Relaxed crystal structures

BiCoGeO5 (Pm), relaxed in r2SCAN+U+rVV10:
{"group": "Pm", "cell": {"a": 4.553, "b": 3.648, "c": 6.041, "beta": 111.31}, "sites": [["Bi", "1a", 0, 0, 0], ["Co", "1b", 0.4154, 0.5, 0.6627], ["Ge", "1b", 0.7436, 0.5, 0.3386], ["O", "1a", 0.5181, 0, 0.7052], ["O", "1a", 0.8336, 0, 0.3083], ["O", "1b", 0.3447, 0.5, 0.3167], ["O", "1b", 0.7216, 0.5, 0.0231], ["O", "1b", 0.9861, 0.5, 0.6536]]}

BiCoGeO5 (Pbam), relaxed in r2SCAN+U+rVV10:
{"group": "Pbam", "cell": {"a": 7.392, "b": 8.321, "c": 5.762}, "sites": [["Bi", "4g", 0.1529, 0.1713, 0], ["Co", "4f", 0, 0.5, 0.2547], ["Ge", "4h", 0.381, 0.3552, 0.5], ["O", "4e", 0, 0, 0.2973], ["O", "4g", 0.1546, 0.4458, 0], ["O", "4h", 0.1525, 0.4227, 0.5], ["O", "8i", 0.3868, 0.2089, 0.2594]]}

BiCoGeO5 (P212121), relaxed in r2SCAN+U+rVV10:
{"group": "P2_12_12_1", "cell": {"a": 6.651, "b": 5.901, "c": 8.95}, "sites": [["Bi", "4a", 0.4704, 0.7821, 0.4115], ["Co", "4a", -0.0069, -0.0032, 0.2524], ["Ge", "4a", 0.2293, 0.2494, 0.5008], ["O", "4a", 0.1453, 0.2389, 0.156], ["O", "4a", 0.847, 0.2536, 0.3211], ["O", "4a", 0.1498, -0.0177, 0.4296], ["O", "4a", 0.1881, 0.5166, 0.414], ["O", "4a", 0.9777, 0.299, 0.6015]]}

BiCoGeO5 (P21/c), relaxed in r2SCAN+U+rVV10:
{"group": "P2_1/n", "cell": {"a": 7.302, "b": 11.574, "c": 5.2, "beta": 105.96}, "sites": [["Bi", "4e", 0.1879, 0.1031, 0.6197], ["Co", "4e", 0.8153, 0.0778, 0.8715], ["Ge", "4e", 0.0288, 0.353, 0.7234], ["O", "4e", -0.0113, 0.0223, 0.2381], ["O", "4e", 0.9848, 0.21, 0.7997], ["O", "4e", 0.8227, 0.4313, 0.5695], ["O", "4e", 0.1489, 0.3261, 0.475], ["O", "4e", 0.1768, 0.4326, -0.0205]]}

BiCoGeO5 (P21/c), no spin, relaxed in r2SCAN+U+rVV10:
{"group": "P2_1/n", "cell": {"a": 7.11, "b": 11.269, "c": 5.072, "beta": 105.56}, "sites": [["Bi", "4e", 0.1957, 0.1098, 0.6101], ["Co", "4e", 0.8247, 0.0712, 0.8729], ["Ge", "4e", 0.0279, 0.3527, 0.7316], ["O", "4e", -0.015, 0.028, 0.2334], ["O", "4e", 0.9812, 0.2038, 0.8031], ["O", "4e", 0.8164, 0.4336, 0.5755], ["O", "4e", 0.1438, 0.3254, 0.4724], ["O", "4e", 0.1798, 0.4294, 0.0001]]}

BiCoGeO5 (C2/c), relaxed in r2SCAN+U+rVV10:
{"group": "C2/c", "cell": {"a": 6.682, "b": 9.035, "c": 6.866, "beta": 111.69}, "sites": [["Bi", "4e", 0, 0.3249, 0.25], ["Co", "4a", 0, 0, 0], ["Ge", "4e", 0, 0.6777, 0.25], ["O", "4e", 0, 0.0726, 0.25], ["O", "8f", 0.1164, 0.2116, 0.6091], ["O", "8f", 0.1816, 0.436, 0.9401]]}

BiCoGeO5 (Pbam), relaxed in r2SCAN+U+rVV10:
{"group": "Pbam", "cell": {"a": 7.445, "b": 8.493, "c": 5.743}, "sites": [["Bi", "4g", 0.1503, 0.1656, 0], ["Ge", "4f", 0, 0.5, 0.2621], ["Co", "4h", 0.4108, 0.347, 0.5], ["O", "4e", 0, 0, 0.2894], ["O", "4g", 0.1549, 0.4452, 0], ["O", "4h", 0.1488, 0.425, 0.5], ["O", "8i", 0.388, 0.2005, 0.2511]]}

BiCoGeO5 (P21/c), relaxed in r2SCAN+U+rVV10:
{"group": "P2_1/c", "cell": {"a": 5.774, "b": 8.575, "c": 7.482, "beta": 90.02}, "sites": [["Bi", "4e", 0.0032, 0.1627, 0.3499], ["Co", "4e", 0.4944, 0.6488, 0.8926], ["Ge", "4e", 0.2572, 0.5001, 0.4964], ["O", "4e", 0.0048, 0.5575, 0.6547], ["O", "4e", 0.242, 0.6925, 0.3799], ["O", "4e", 0.2609, 0.1982, 0.1079], ["O", "4e", 0.286, 0.518, 0.0134], ["O", "4e", 0.4961, 0.5756, 0.6462]]}

BiCoGeO5 (P-1), relaxed in r2SCAN+U+rVV10:
{"group": "P-1", "cell": {"a": 4.8, "b": 4.608, "c": 11.003, "alpha": 90.34, "beta": 95.07, "gamma": 118.91}, "sites": [["Bi", "2i", 0.5977, 0.2971, 0.3888], ["Co", "2i", 0.3333, 0.6663, 0.0004], ["Ge", "2i", 0.0413, 0.019, 0.1551], ["O", "2i", 0.509, 0.7537, 0.4316], ["O", "2i", 0.1049, 0.0495, 0.3121], ["O", "2i", 0.3798, 0.0193, 0.0995], ["O", "2i", 0.0241, 0.3696, 0.0979], ["O", "2i", 0.6732, 0.6644, 0.102]]}

BiCoGeO5 (P21/c), relaxed in r2SCAN+U+rVV10:
{"group": "P2_1/n", "cell": {"a": 8.972, "b": 6.653, "c": 5.891, "beta": 90.02}, "sites": [["Bi", "4e", 0.1621, 0.4714, 0.7787], ["Co", "2a", 0, 0, 0], ["Co", "2d", 0, 0, 0.5], ["Ge", "4e", 0.2506, 0.2295, 0.2516], ["O", "4e", 0.9062, 0.1461, 0.2533], ["O", "4e", 0.0716, 0.8473, 0.2486], ["O", "4e", 0.1795, 0.1521, 0.9833], ["O", "4e", 0.1636, 0.1846, 0.5183], ["O", "4e", 0.3513, 0.9777, 0.2973]]}

BiCoGeO5 (Pbam), relaxed in r2SCAN+U+rVV10:
{"group": "Pbam", "cell": {"a": 8.099, "b": 8.162, "c": 6.108}, "sites": [["Bi", "4g", 0.1745, 0.3069, 0], ["Co", "4e", 0, 0, 0.2625], ["Ge", "4h", 0.1573, 0.6495, 0.5], ["O", "2c", 0, 0.5, 0], ["O", "2d", 0, 0.5, 0.5], ["O", "4g", 0.0559, 0.8503, 0], ["O", "4h", 0.0914, 0.8505, 0.5], ["O", "8i", 0.2189, 0.1257, 0.2624]]}

LaCoGeO5 (Pbam), no spin, relaxed in r2SCAN+U+rVV10:
{"group": "Pbam", "cell": {"a": 7.505, "b": 8.472, "c": 5.747}, "sites": [["La", "4g", 0.1449, 0.175, 0], ["Co", "4f", 0, 0.5, 0.2555], ["Ge", "4h", 0.3836, 0.3566, 0.5], ["O", "4e", 0, 0, 0.2949], ["O", "4g", 0.1536, 0.4506, 0], ["O", "4h", 0.1602, 0.4307, 0.5], ["O", "8i", 0.4004, 0.2136, 0.2613]]}

LaCoGeO5 (P212121), no spin, relaxed in r2SCAN+U+rVV10:
{"group": "P2_12_12_1", "cell": {"a": 6.64, "b": 5.954, "c": 8.944}, "sites": [["La", "4a", 0.4775, 0.7702, 0.3928], ["Co", "4a", -0.0058, -0.0002, 0.2514], ["Ge", "4a", 0.2323, 0.2488, 0.4962], ["O", "4a", 0.1535, 0.2438, 0.1655], ["O", "4a", 0.8452, 0.2556, 0.3222], ["O", "4a", 0.1501, -0.0152, 0.4296], ["O", "4a", 0.1834, 0.5153, 0.417], ["O", "4a", 0.9795, 0.2859, 0.6097]]}

BiCoGeO5 (P21/c), relaxed in r2SCAN+U+rVV10:
{"group": "P2_1/c", "cell": {"a": 6.715, "b": 4.864, "c": 11.743, "beta": 99.13}, "sites": [["Bi", "4e", 0.1145, 0.2058, 0.1688], ["Co", "4e", 0.3844, 0.7473, 0.8202], ["Ge", "4e", 0.4637, 0.247, 0.9353], ["O", "4e", 0.1429, 0.6199, 0.2337], ["O", "4e", 0.2457, 0.0782, 0.3447], ["O", "4e", 0.324, 0.5818, 0.4565], ["O", "4e", 0.3993, 0.0838, 0.5755], ["O", "4e", 0.4516, 0.5671, 0.6876]]}
